Relaxed surfaces of Al7Ti3 (P-4m2)

Miller indices refer to the conventional cell with roughly a = 3.9 Å, c = 20.4 Å. A slab's termination, or an adsorbate's site, needn't be the most stable one. Unless it was free, the lattice is the bulk crystal's, which may come from another functional.

A (115) slab (70 Al and 30 Ti atoms), relaxed in r2SCAN:
100
Lattice="5.5502 0 0 2.7751 24.5982 0 0 0 24.0246" pbc="T T F"
Al 1.361 1.03 7.204
Al 2.77 3.489 7.176
Al 5.557 3.518 7.179
Al 4.201 20.687 7.208
Al 6.992 20.662 7.23
Al 4.165 5.98 7.323
Al 4.139 10.801 7.332
Al 2.728 13.265 7.277
Al 5.501 13.271 7.292
Al 2.828 18.203 7.26
Al 5.631 23.188 7.286
Al 6.86 15.782 7.369
Ti 2.837 23.097 7.435
Ti 4.19 1.091 7.488
Ti 1.39 5.847 7.512
Al 2.728 8.394 7.545
Al 5.573 8.393 7.547
Ti 4.104 15.679 7.516
Ti 5.549 18.275 7.575
Ti 1.364 10.875 7.68
Al 2.78 1.919 9.592
Al 5.581 1.917 9.605
Ti 5.564 21.491 9.64
Al 6.941 23.97 9.621
Al 1.394 4.337 9.676
Ti 4.169 4.285 9.652
Al 2.778 11.76 9.748
Ti 6.918 14.111 9.719
Al 5.556 16.581 9.703
Al 4.142 19.142 9.665
Al 6.955 19.139 9.663
Al 2.792 21.605 9.69
Ti 4.174 24.113 9.703
Al 2.783 6.798 9.77
Al 5.543 6.798 9.769
Al 1.378 9.239 9.826
Al 5.513 11.76 9.754
Al 4.145 14.222 9.778
Ti 2.771 16.749 9.781
Ti 4.155 9.368 9.904
Ti 1.393 2.693 11.843
Al 2.774 0.321 11.918
Al 5.543 0.325 11.917
Ti 2.784 19.917 11.912
Al 4.155 22.414 11.923
Al 4.165 2.815 11.959
Al 2.778 5.255 12.012
Al 5.561 5.255 12.012
Ti 4.148 12.554 11.999
Al 2.779 15.04 12.003
Al 6.946 17.548 12.016
Al 4.171 17.56 12.009
Al 5.554 20.067 12.021
Ti 6.923 22.554 12.026
Al 4.165 7.694 12.066
Al 2.774 10.188 12.107
Al 5.543 10.184 12.107
Al 6.93 12.694 12.102
Ti 5.559 15.191 12.113
Ti 1.393 7.816 12.182
Ti 4.155 1.142 14.121
Al 1.378 1.271 14.198
Ti 5.546 18.358 14.244
Al 6.92 20.886 14.247
Al 2.783 3.712 14.255
Al 5.543 3.712 14.256
Al 1.394 6.173 14.348
Ti 1.399 10.995 14.322
Al 5.567 13.503 14.334
Al 2.781 18.526 14.322
Ti 4.143 20.997 14.306
Al 2.738 23.347 14.271
Al 5.553 23.348 14.276
Ti 4.169 6.225 14.372
Al 2.78 8.59 14.433
Al 5.581 8.593 14.42
Al 4.166 11.138 14.403
Ti 2.789 13.617 14.385
Al 4.18 15.968 14.362
Al 6.918 15.966 14.359
Ti 4.139 24.233 16.344
Ti 2.774 16.833 16.449
Al 2.728 2.116 16.48
Al 5.573 2.117 16.478
Ti 1.39 4.662 16.512
Ti 4.19 9.418 16.536
Ti 6.88 19.429 16.509
Ti 5.612 12.011 16.59
Al 4.165 4.529 16.702
Al 2.856 11.92 16.739
Al 4.084 19.325 16.655
Al 2.726 21.836 16.733
Al 5.503 21.843 16.748
Al 6.914 24.306 16.693
Al 2.77 7.021 16.849
Al 5.557 6.992 16.846
Al 1.361 9.48 16.821
Al 4.217 14.446 16.794
Al 6.976 14.421 16.817
Al 5.603 16.904 16.765

A (001) slab (14 Al and 6 Ti atoms), relaxed in r2SCAN with the first 8 atoms held:
20
Lattice="3.9246 0 0 0 3.9246 0 0 0 32.9753" pbc="T T F"
Ti 1.962 0 13.356
Al 0 1.962 13.53
Al 1.962 1.962 15.419
Ti 0 0 15.615
Al 1.962 0 17.506
Al 0 1.962 17.505
Ti 0 0 19.396
Al 1.962 1.962 19.593
Al 0 0 7.43
Al 1.962 1.962 7.423
Al 0 1.962 9.413
Ti 1.962 0 9.487
Al 0 0 11.448
Al 1.962 1.962 11.447
Al 1.962 0 21.481
Ti 0 1.962 21.668
Al 0 0 23.583
Al 1.962 1.962 23.582
Ti 0 1.962 25.411
Al 1.962 0 25.675

A (113) slab (56 Al and 24 Ti atoms), relaxed in r2SCAN with the first 36 atoms held:
80
Lattice="5.5502 0 0 2.7751 21.9511 0 0 0 26.5449" pbc="T T F"
Al 4.163 15.641 10.978
Al 1.388 2.1 11.426
Ti 4.163 2.26 11.492
Al 2.775 13.188 11.472
Al 5.55 13.188 11.472
Ti 2.775 21.595 11.919
Al 1.388 10.754 11.974
Ti 4.163 10.873 12.023
Al 5.55 21.777 11.993
Al 2.775 8.344 12.486
Al 5.55 8.344 12.486
Al 4.163 19.32 12.486
Al 6.938 19.32 12.486
Ti 4.163 5.815 12.949
Al 1.388 5.934 12.997
Al 2.775 16.862 12.978
Ti 5.55 17.044 13.053
Al 2.775 3.501 13.5
Al 5.55 3.501 13.5
Ti 4.163 14.428 13.48
Al 6.938 14.589 13.546
Al 4.163 1.047 13.993
Al 2.775 12.135 14.039
Al 5.55 12.135 14.04
Ti 1.388 1.208 14.059
Al 4.163 9.702 14.542
Ti 5.55 20.543 14.486
Ti 1.388 9.821 14.59
Al 2.775 20.725 14.561
Al 2.775 7.292 15.053
Al 5.55 7.292 15.053
Al 4.163 18.268 15.054
Al 6.938 18.267 15.053
Ti 1.388 4.763 15.516
Al 5.55 15.81 15.546
Al 4.163 4.882 15.565
Al 6.927 21.342 7.402
Al 4.151 21.451 7.447
Al 2.793 19.009 7.697
Ti 5.513 19.058 8.032
Al 6.837 16.622 8.286
Ti 4.088 16.587 8.457
Al 2.728 14.163 8.716
Al 5.501 14.181 8.738
Al 5.507 0.951 9.292
Al 4.144 11.764 9.258
Ti 2.797 0.695 9.472
Ti 6.92 11.907 9.579
Al 4.127 20.38 9.918
Al 6.956 20.364 9.903
Al 2.728 9.404 9.956
Al 5.583 9.406 9.96
Al 4.166 7.002 10.304
Al 5.548 17.888 10.434
Ti 1.391 6.886 10.52
Ti 2.754 18.063 10.472
Al 2.759 4.527 10.709
Al 5.567 4.556 10.741
Ti 6.929 15.481 10.933
Ti 2.787 15.924 15.534
Ti 6.943 13.366 15.962
Al 2.749 2.458 16.112
Al 5.564 2.462 16.109
Al 4.114 13.485 16.23
Al 1.391 0.052 16.536
Ti 4.157 0.168 16.551
Al 2.771 11.088 16.8
Al 5.531 11.114 16.794
Ti 4.16 8.747 17.013
Ti 2.735 19.658 17.04
Al 1.384 8.645 17.23
Al 5.499 19.672 17.157
Al 2.808 6.243 17.579
Al 5.503 6.241 17.58
Ti 4.149 3.756 17.972
Al 1.375 3.905 18.29
Al 2.749 1.476 18.815
Al 5.526 1.515 18.801
Ti 4.109 21.102 19.026
Al 6.949 21.038 19.134

A (112) slab (56 Al and 24 Ti atoms), relaxed in r2SCAN with the first 35 atoms held:
80
Lattice="5.5502 0 0 0 21.0557 0 0 0 26.7464" pbc="T T F"
Ti 4.163 2.905 11.121
Al 0 9.065 11.366
Al 2.775 9.065 11.366
Ti 4.163 15.224 11.61
Al 1.388 15.392 11.656
Ti 0 0.36 11.864
Al 2.775 0.55 11.916
Ti 4.163 6.611 12.133
Al 1.388 6.735 12.167
Al 0 13.017 12.446
Al 2.775 13.017 12.445
Al 1.388 19.227 12.704
Al 4.163 19.227 12.704
Al 0 4.381 12.963
Al 2.775 4.381 12.962
Al 4.163 10.663 13.241
Ti 1.388 10.787 13.275
Al 0 16.848 13.492
Ti 2.775 17.038 13.544
Al 4.163 2.006 13.752
Ti 1.388 2.174 13.798
Al 0 8.333 14.042
Al 2.775 8.333 14.042
Ti 1.388 14.493 14.287
Al 4.163 14.661 14.333
Ti 2.775 20.685 14.541
Al 0 20.874 14.593
Ti 1.388 5.88 14.81
Al 4.163 6.004 14.844
Al 0 12.285 15.122
Al 2.775 12.286 15.122
Al 1.388 18.496 15.381
Al 4.163 18.495 15.381
Al 0 3.65 15.639
Al 2.775 3.65 15.64
Al 4.155 20.606 7.409
Al 1.382 20.713 7.44
Al 0.021 18.329 7.986
Ti 2.741 18.421 8.314
Al 4.066 16.039 8.857
Ti 1.315 16.017 9.038
Al 5.511 1.325 9.089
Ti 2.8 1.092 9.305
Al 4.167 7.436 9.432
Ti 1.394 7.409 9.619
Al 5.506 13.648 9.581
Al 2.728 13.669 9.604
Al 4.183 19.944 10.014
Al 1.355 19.963 10.027
Al 0.021 5.12 10.125
Al 2.762 5.098 10.099
Al 1.376 11.341 10.423
Ti 4.147 11.522 10.704
Al 2.776 17.555 10.84
Ti 5.533 17.733 10.858
Al 1.388 2.807 10.973
Al 1.384 10.001 15.892
Ti 4.158 10.076 15.876
Ti 0.038 16.232 16.14
Al 2.835 16.131 16.256
Al 1.393 1.315 16.401
Ti 4.159 1.421 16.393
Al 0.001 7.656 16.639
Al 2.764 7.655 16.637
Ti 4.184 13.757 16.882
Al 1.354 13.905 17.127
Ti 5.509 20.092 17.177
Al 2.721 20.116 17.29
Ti 4.153 5.176 17.456
Al 1.38 5.244 17.613
Al 2.767 11.631 17.959
Al 5.55 11.607 17.964
Al 2.751 2.934 18.473
Al 5.523 2.969 18.453
Ti 1.386 9.297 18.458
Al 4.158 9.318 18.655
Ti 1.329 0.682 18.979
Al 4.171 0.631 19.098
Al 2.778 6.988 19.186
Al 5.529 6.982 19.185

A (115) slab (56 Al and 24 Ti atoms), relaxed in r2SCAN:
80
Lattice="5.5502 0 0 2.7751 24.5982 0 0 0 21.7332" pbc="T T F"
Al 1.36 1.024 7.201
Al 2.766 3.475 7.153
Al 5.557 3.507 7.155
Al 4.204 20.692 7.23
Al 6.994 20.67 7.249
Al 4.165 5.996 7.299
Al 4.14 10.815 7.346
Al 2.728 13.278 7.284
Al 5.506 13.284 7.302
Al 2.833 18.207 7.276
Al 5.63 23.185 7.285
Al 6.861 15.784 7.367
Ti 2.832 23.094 7.445
Ti 4.188 1.085 7.495
Ti 1.389 5.841 7.49
Al 2.725 8.399 7.535
Al 5.58 8.399 7.537
Ti 4.11 15.684 7.518
Ti 5.551 18.275 7.596
Ti 1.365 10.883 7.685
Al 2.766 1.918 9.587
Al 5.58 1.914 9.605
Ti 4.164 4.289 9.583
Al 6.932 23.976 9.632
Al 1.388 4.34 9.663
Al 2.782 6.804 9.745
Al 5.544 6.806 9.75
Ti 6.918 14.115 9.737
Al 5.561 16.58 9.712
Al 4.144 19.145 9.69
Al 6.963 19.146 9.681
Ti 5.569 21.505 9.657
Al 2.791 21.61 9.708
Ti 4.163 24.111 9.728
Al 1.382 9.237 9.832
Al 2.779 11.759 9.762
Al 5.516 11.76 9.768
Al 4.146 14.221 9.78
Ti 2.777 16.749 9.797
Ti 4.16 9.37 9.901
Ti 1.385 2.705 11.833
Al 4.157 2.838 11.901
Ti 2.777 19.924 11.936
Al 2.741 0.315 11.965
Al 5.555 0.316 11.971
Al 2.768 5.269 11.983
Al 5.557 5.271 11.988
Ti 4.163 12.562 12.006
Al 2.791 15.063 12.025
Al 4.144 17.529 12.043
Al 5.561 20.093 12.021
Al 4.146 22.452 11.953
Ti 6.918 22.559 11.996
Al 4.163 7.735 12.07
Al 2.805 10.161 12.128
Al 5.541 10.157 12.146
Al 6.932 12.697 12.102
Ti 5.569 15.168 12.076
Al 6.963 17.528 12.052
Ti 1.388 7.786 12.15
Ti 4.14 1.192 14.048
Ti 5.551 18.398 14.137
Al 2.805 3.676 14.196
Al 5.5 3.676 14.198
Ti 4.164 6.234 14.243
Ti 1.413 10.99 14.238
Ti 4.11 20.989 14.215
Ti 2.832 13.58 14.288
Al 1.365 1.26 14.387
Al 1.39 6.079 14.435
Al 5.63 13.488 14.448
Al 6.861 20.889 14.366
Al 2.728 23.395 14.449
Al 5.506 23.389 14.432
Al 4.135 11.051 14.533
Al 4.204 15.981 14.503
Al 6.994 16.003 14.485
Al 2.833 18.466 14.458
Al 2.782 8.568 14.578
Al 5.541 8.6 14.58

A (115) slab with H added as an adsorbate (56 Al, 1 H and 24 Ti atoms), relaxed in r2SCAN with the first 40 atoms held:
81
Lattice="5.5502 0 0 2.7751 24.5982 0 0 0 21.7332" pbc="T T F"
Al 2.766 3.475 5.903
Al 5.557 3.507 5.905
Al 1.36 1.024 5.951
Al 4.165 5.996 6.049
Al 2.728 13.278 6.034
Al 2.833 18.207 6.026
Al 4.204 20.692 5.98
Al 6.994 20.67 5.999
Al 5.63 23.185 6.035
Al 4.14 10.815 6.096
Al 5.506 13.284 6.052
Al 6.861 15.784 6.117
Ti 4.188 1.085 6.245
Ti 1.389 5.841 6.24
Ti 2.832 23.094 6.195
Al 2.725 8.399 6.285
Al 5.58 8.399 6.287
Ti 4.11 15.684 6.268
Ti 5.551 18.275 6.346
Ti 1.365 10.883 6.435
Al 2.766 1.918 8.337
Ti 4.164 4.289 8.333
Al 5.58 1.914 8.355
Al 1.388 4.34 8.413
Al 4.144 19.145 8.44
Al 6.963 19.146 8.431
Ti 5.569 21.505 8.407
Al 6.932 23.976 8.382
Al 2.782 6.804 8.495
Al 5.544 6.806 8.5
Al 2.779 11.759 8.512
Al 5.516 11.76 8.518
Ti 6.918 14.115 8.487
Al 4.146 14.221 8.53
Al 5.561 16.58 8.462
Ti 2.777 16.749 8.547
Al 2.791 21.61 8.458
Ti 4.163 24.111 8.478
Al 1.382 9.237 8.582
Ti 4.16 9.37 8.651
Ti 1.388 2.707 10.584
Al 2.74 0.316 10.716
Al 5.555 0.316 10.721
Al 4.16 2.838 10.65
Al 2.771 5.273 10.732
Al 5.561 5.272 10.739
Ti 2.775 19.923 10.686
Al 4.145 22.451 10.703
Ti 6.917 22.558 10.747
Al 4.169 7.739 10.82
Ti 4.157 12.551 10.759
Al 2.785 15.061 10.77
Ti 5.564 15.168 10.83
Al 4.141 17.529 10.793
Al 6.959 17.528 10.801
Al 5.559 20.091 10.772
Ti 1.394 7.788 10.9
Al 2.804 10.158 10.877
Al 5.561 10.155 10.875
Al 6.927 12.697 10.859
Ti 4.139 1.192 12.797
Al 2.809 3.68 12.947
Al 5.503 3.675 12.947
Ti 5.548 18.391 12.885
Ti 4.171 6.239 12.996
Ti 1.427 10.983 13.016
Ti 2.814 13.591 13.042
Ti 4.109 20.99 12.964
Al 1.367 1.259 13.137
Al 6.859 20.885 13.115
Al 1.396 6.08 13.188
Al 4.19 11.043 13.202
Al 5.598 13.491 13.19
Al 6.984 16.002 13.242
Al 2.828 18.468 13.207
Al 2.728 23.395 13.197
Al 5.505 23.389 13.182
Al 2.793 8.573 13.336
Al 5.555 8.583 13.338
Al 4.197 15.982 13.263
H 2.681 11.951 14.016

A (115) slab with H added as an adsorbate (56 Al, 1 H and 24 Ti atoms), relaxed in r2SCAN with the first 40 atoms held:
81
Lattice="5.5502 0 0 2.7751 24.5982 0 0 0 21.7332" pbc="T T F"
Al 2.766 3.475 5.903
Al 5.557 3.507 5.905
Al 1.36 1.024 5.951
Al 4.165 5.996 6.049
Al 2.728 13.278 6.034
Al 2.833 18.207 6.026
Al 4.204 20.692 5.98
Al 6.994 20.67 5.999
Al 5.63 23.185 6.035
Al 4.14 10.815 6.096
Al 5.506 13.284 6.052
Al 6.861 15.784 6.117
Ti 4.188 1.085 6.245
Ti 1.389 5.841 6.24
Ti 2.832 23.094 6.195
Al 2.725 8.399 6.285
Al 5.58 8.399 6.287
Ti 4.11 15.684 6.268
Ti 5.551 18.275 6.346
Ti 1.365 10.883 6.435
Al 2.766 1.918 8.337
Ti 4.164 4.289 8.333
Al 5.58 1.914 8.355
Al 1.388 4.34 8.413
Al 4.144 19.145 8.44
Al 6.963 19.146 8.431
Ti 5.569 21.505 8.407
Al 6.932 23.976 8.382
Al 2.782 6.804 8.495
Al 5.544 6.806 8.5
Al 2.779 11.759 8.512
Al 5.516 11.76 8.518
Ti 6.918 14.115 8.487
Al 4.146 14.221 8.53
Al 5.561 16.58 8.462
Ti 2.777 16.749 8.547
Al 2.791 21.61 8.458
Ti 4.163 24.111 8.478
Al 1.382 9.237 8.582
Ti 4.16 9.37 8.651
Ti 1.385 2.708 10.584
Al 2.739 0.317 10.716
Al 5.553 0.317 10.721
Al 4.157 2.84 10.651
Al 2.768 5.272 10.732
Al 5.558 5.272 10.738
Ti 2.775 19.924 10.687
Al 4.144 22.453 10.703
Ti 6.916 22.56 10.747
Al 4.167 7.734 10.815
Ti 4.167 12.55 10.77
Al 6.934 12.692 10.825
Al 2.798 15.063 10.772
Ti 5.584 15.165 10.84
Al 4.144 17.53 10.79
Al 6.962 17.53 10.804
Al 5.558 20.093 10.772
Ti 1.392 7.787 10.899
Al 2.803 10.158 10.875
Al 5.545 10.153 10.888
Ti 4.137 1.194 12.797
Al 2.804 3.684 12.948
Al 5.499 3.679 12.949
Ti 5.539 18.396 12.883
Ti 4.164 6.243 12.995
Ti 1.408 11.002 12.985
Ti 2.779 13.598 13.037
Ti 4.106 20.996 12.964
Al 1.364 1.263 13.136
Al 6.856 20.888 13.116
Al 1.388 6.088 13.188
Al 5.532 13.529 13.166
Al 2.821 18.477 13.205
Al 2.725 23.399 13.198
Al 5.502 23.393 13.183
Al 2.783 8.582 13.326
Al 5.542 8.598 13.323
Al 4.14 11.046 13.261
Al 4.181 15.999 13.277
Al 6.968 16.016 13.252
H 1.437 12.633 13.969

A (115) slab with H added as an adsorbate (56 Al, 1 H and 24 Ti atoms), relaxed in r2SCAN with the first 40 atoms held:
81
Lattice="5.5502 0 0 2.7751 24.5982 0 0 0 21.7332" pbc="T T F"
Al 2.766 3.475 5.903
Al 5.557 3.507 5.905
Al 1.36 1.024 5.951
Al 4.165 5.996 6.049
Al 2.728 13.278 6.034
Al 2.833 18.207 6.026
Al 4.204 20.692 5.98
Al 6.994 20.67 5.999
Al 5.63 23.185 6.035
Al 4.14 10.815 6.096
Al 5.506 13.284 6.052
Al 6.861 15.784 6.117
Ti 4.188 1.085 6.245
Ti 1.389 5.841 6.24
Ti 2.832 23.094 6.195
Al 2.725 8.399 6.285
Al 5.58 8.399 6.287
Ti 4.11 15.684 6.268
Ti 5.551 18.275 6.346
Ti 1.365 10.883 6.435
Al 2.766 1.918 8.337
Ti 4.164 4.289 8.333
Al 5.58 1.914 8.355
Al 1.388 4.34 8.413
Al 4.144 19.145 8.44
Al 6.963 19.146 8.431
Ti 5.569 21.505 8.407
Al 6.932 23.976 8.382
Al 2.782 6.804 8.495
Al 5.544 6.806 8.5
Al 2.779 11.759 8.512
Al 5.516 11.76 8.518
Ti 6.918 14.115 8.487
Al 4.146 14.221 8.53
Al 5.561 16.58 8.462
Ti 2.777 16.749 8.547
Al 2.791 21.61 8.458
Ti 4.163 24.111 8.478
Al 1.382 9.237 8.582
Ti 4.16 9.37 8.651
Ti 1.386 2.706 10.583
Al 2.739 0.316 10.715
Al 5.553 0.317 10.721
Al 4.158 2.838 10.65
Al 2.771 5.269 10.731
Al 5.561 5.269 10.735
Ti 2.769 19.931 10.687
Al 4.143 22.455 10.703
Ti 6.915 22.559 10.745
Al 4.167 7.731 10.818
Ti 4.184 12.563 10.772
Al 6.958 12.689 10.845
Al 2.782 15.065 10.777
Ti 5.563 15.171 10.84
Al 4.143 17.549 10.771
Al 6.956 17.532 10.805
Al 5.553 20.095 10.772
Ti 1.393 7.786 10.897
Al 2.816 10.158 10.877
Al 5.547 10.155 10.894
Ti 4.137 1.191 12.797
Al 2.806 3.676 12.946
Al 5.502 3.676 12.947
Ti 5.523 18.398 12.885
Ti 4.17 6.23 12.994
Ti 1.428 10.978 12.985
Ti 4.1 20.995 12.964
Al 1.364 1.26 13.135
Ti 2.844 13.617 13.056
Al 6.849 20.888 13.118
Al 1.395 6.079 13.184
Al 5.642 13.434 13.16
Al 4.163 16.035 13.206
Al 6.951 16.007 13.226
Al 2.805 18.485 13.211
Al 2.723 23.399 13.198
Al 5.501 23.39 13.184
Al 2.791 8.56 13.329
Al 5.552 8.592 13.329
Al 4.15 11.034 13.285
H 4.271 14.297 14.1

A (115) slab with N added as an adsorbate (56 Al, 1 N and 24 Ti atoms), relaxed in r2SCAN with the first 40 atoms held:
81
Lattice="5.5502 0 0 2.7751 24.5982 0 0 0 21.7332" pbc="T T F"
Al 2.766 3.475 5.903
Al 5.557 3.507 5.905
Al 1.36 1.024 5.951
Al 4.165 5.996 6.049
Al 2.728 13.278 6.034
Al 2.833 18.207 6.026
Al 4.204 20.692 5.98
Al 6.994 20.67 5.999
Al 5.63 23.185 6.035
Al 4.14 10.815 6.096
Al 5.506 13.284 6.052
Al 6.861 15.784 6.117
Ti 4.188 1.085 6.245
Ti 1.389 5.841 6.24
Ti 2.832 23.094 6.195
Al 2.725 8.399 6.285
Al 5.58 8.399 6.287
Ti 4.11 15.684 6.268
Ti 5.551 18.275 6.346
Ti 1.365 10.883 6.435
Al 2.766 1.918 8.337
Ti 4.164 4.289 8.333
Al 5.58 1.914 8.355
Al 1.388 4.34 8.413
Al 4.144 19.145 8.44
Al 6.963 19.146 8.431
Ti 5.569 21.505 8.407
Al 6.932 23.976 8.382
Al 2.782 6.804 8.495
Al 5.544 6.806 8.5
Al 2.779 11.759 8.512
Al 5.516 11.76 8.518
Ti 6.918 14.115 8.487
Al 4.146 14.221 8.53
Al 5.561 16.58 8.462
Ti 2.777 16.749 8.547
Al 2.791 21.61 8.458
Ti 4.163 24.111 8.478
Al 1.382 9.237 8.582
Ti 4.16 9.37 8.651
Ti 1.383 2.704 10.579
Al 4.154 2.837 10.648
Al 2.738 0.315 10.713
Al 5.552 0.316 10.719
Al 2.758 5.268 10.729
Al 5.548 5.272 10.733
Ti 4.181 12.573 10.728
Ti 2.778 19.924 10.686
Al 4.146 22.454 10.702
Ti 6.917 22.562 10.744
Al 4.153 7.737 10.827
Al 2.791 15.041 10.789
Ti 5.566 15.181 10.805
Al 4.142 17.533 10.793
Al 6.968 17.528 10.804
Al 5.562 20.096 10.77
Ti 1.371 7.789 10.892
Al 2.814 10.161 10.916
Al 5.555 10.166 10.897
Al 6.943 12.689 10.873
Ti 4.135 1.187 12.795
Al 2.795 3.666 12.943
Al 5.491 3.666 12.942
Ti 5.552 18.403 12.881
Ti 4.15 6.21 12.996
Ti 4.112 20.997 12.964
Al 1.363 1.256 13.133
Ti 1.469 10.991 13.141
Al 5.595 13.547 13.074
Al 6.862 20.893 13.115
Al 1.366 6.057 13.193
Ti 2.827 13.545 13.186
Al 2.834 18.479 13.201
Al 2.727 23.395 13.196
Al 5.505 23.39 13.18
Al 2.754 8.47 13.294
Al 4.246 11.069 13.329
Al 4.211 16.015 13.283
Al 6.981 16.028 13.25
Al 5.515 8.561 13.38
N 2.753 11.914 14.112

A (115) slab with N added as an adsorbate (56 Al, 1 N and 24 Ti atoms), relaxed in r2SCAN with the first 40 atoms held:
81
Lattice="5.5502 0 0 2.7751 24.5982 0 0 0 21.7332" pbc="T T F"
Al 2.766 3.475 5.903
Al 5.557 3.507 5.905
Al 1.36 1.024 5.951
Al 4.165 5.996 6.049
Al 2.728 13.278 6.034
Al 2.833 18.207 6.026
Al 4.204 20.692 5.98
Al 6.994 20.67 5.999
Al 5.63 23.185 6.035
Al 4.14 10.815 6.096
Al 5.506 13.284 6.052
Al 6.861 15.784 6.117
Ti 4.188 1.085 6.245
Ti 1.389 5.841 6.24
Ti 2.832 23.094 6.195
Al 2.725 8.399 6.285
Al 5.58 8.399 6.287
Ti 4.11 15.684 6.268
Ti 5.551 18.275 6.346
Ti 1.365 10.883 6.435
Al 2.766 1.918 8.337
Ti 4.164 4.289 8.333
Al 5.58 1.914 8.355
Al 1.388 4.34 8.413
Al 4.144 19.145 8.44
Al 6.963 19.146 8.431
Ti 5.569 21.505 8.407
Al 6.932 23.976 8.382
Al 2.782 6.804 8.495
Al 5.544 6.806 8.5
Al 2.779 11.759 8.512
Al 5.516 11.76 8.518
Ti 6.918 14.115 8.487
Al 4.146 14.221 8.53
Al 5.561 16.58 8.462
Ti 2.777 16.749 8.547
Al 2.791 21.61 8.458
Ti 4.163 24.111 8.478
Al 1.382 9.237 8.582
Ti 4.16 9.37 8.651
Ti 1.384 2.707 10.579
Al 4.156 2.841 10.648
Al 2.74 0.321 10.713
Al 5.555 0.322 10.719
Al 2.764 5.272 10.733
Al 5.554 5.272 10.739
Ti 2.782 19.935 10.684
Al 4.148 22.462 10.698
Ti 6.92 22.569 10.743
Al 4.158 7.739 10.83
Ti 4.152 12.542 10.759
Al 6.916 12.691 10.822
Al 2.797 15.055 10.772
Al 4.145 17.531 10.805
Al 6.964 17.544 10.791
Al 5.565 20.103 10.766
Ti 1.383 7.792 10.901
Al 5.536 10.15 10.879
Al 2.778 10.155 10.865
Ti 5.589 15.155 10.875
Ti 4.138 1.196 12.794
Al 2.799 3.674 12.945
Al 5.496 3.67 12.948
Ti 5.557 18.433 12.88
Ti 4.153 6.218 13.003
Ti 4.118 21.016 12.959
Al 1.365 1.264 13.134
Ti 1.377 10.98 13.093
Al 4.13 10.953 13.138
Al 6.867 20.914 13.115
Al 1.378 6.063 13.197
Al 5.435 13.528 13.249
Ti 2.709 13.655 13.155
Al 7.006 16.135 13.206
Al 2.843 18.518 13.209
Al 2.73 23.407 13.196
Al 5.508 23.402 13.18
Al 2.763 8.533 13.364
Al 5.532 8.545 13.358
Al 4.221 16.03 13.354
N 6.938 12.635 13.985

A (115) slab (56 Al and 24 Ti atoms), relaxed in HSE06+D4 with the first 40 atoms held:
80
Lattice="5.5502 0 0 2.7751 24.5982 0 0 0 21.7332" pbc="T T F"
Al 2.766 3.475 5.903
Al 5.557 3.507 5.905
Al 1.36 1.024 5.951
Al 4.165 5.996 6.049
Al 2.728 13.278 6.034
Al 2.833 18.207 6.026
Al 4.204 20.692 5.98
Al 6.994 20.67 5.999
Al 5.63 23.185 6.035
Al 4.14 10.815 6.096
Al 5.506 13.284 6.052
Al 6.861 15.784 6.117
Ti 4.188 1.085 6.245
Ti 1.389 5.841 6.24
Ti 2.832 23.094 6.195
Al 2.725 8.399 6.285
Al 5.58 8.399 6.287
Ti 4.11 15.684 6.268
Ti 5.551 18.275 6.346
Ti 1.365 10.883 6.435
Al 2.766 1.918 8.337
Ti 4.164 4.289 8.333
Al 5.58 1.914 8.355
Al 1.388 4.34 8.413
Al 4.144 19.145 8.44
Al 6.963 19.146 8.431
Ti 5.569 21.505 8.407
Al 6.932 23.976 8.382
Al 2.782 6.804 8.495
Al 5.544 6.806 8.5
Al 2.779 11.759 8.512
Al 5.516 11.76 8.518
Ti 6.918 14.115 8.487
Al 4.146 14.221 8.53
Al 5.561 16.58 8.462
Ti 2.777 16.749 8.547
Al 2.791 21.61 8.458
Ti 4.163 24.111 8.478
Al 1.382 9.237 8.582
Ti 4.16 9.37 8.651
Ti 1.384 2.705 10.558
Al 4.158 2.836 10.62
Al 2.737 0.309 10.695
Al 5.552 0.307 10.701
Al 2.771 5.279 10.713
Al 5.56 5.281 10.721
Ti 4.168 12.567 10.733
Al 2.795 15.054 10.745
Ti 2.771 19.921 10.666
Al 4.142 22.447 10.673
Ti 6.911 22.539 10.702
Al 4.166 7.749 10.8
Al 6.931 12.701 10.836
Ti 5.576 15.149 10.787
Al 4.141 17.518 10.773
Al 6.96 17.515 10.785
Al 5.563 20.096 10.755
Ti 1.389 7.789 10.865
Al 2.812 10.159 10.856
Al 5.546 10.154 10.875
Ti 4.14 1.192 12.77
Al 2.802 3.679 12.897
Al 5.499 3.679 12.899
Ti 5.548 18.392 12.852
Ti 4.109 20.983 12.923
Ti 4.164 6.241 12.969
Ti 1.421 10.982 12.953
Ti 2.834 13.576 12.999
Al 1.364 1.26 13.09
Al 6.853 20.879 13.081
Al 5.503 23.369 13.146
Al 1.383 6.094 13.165
Al 5.642 13.482 13.155
Al 4.205 15.97 13.21
Al 6.999 15.986 13.211
Al 2.836 18.473 13.171
Al 2.726 23.379 13.155
Al 2.779 8.567 13.297
Al 5.546 8.594 13.303
Al 4.131 11.062 13.258
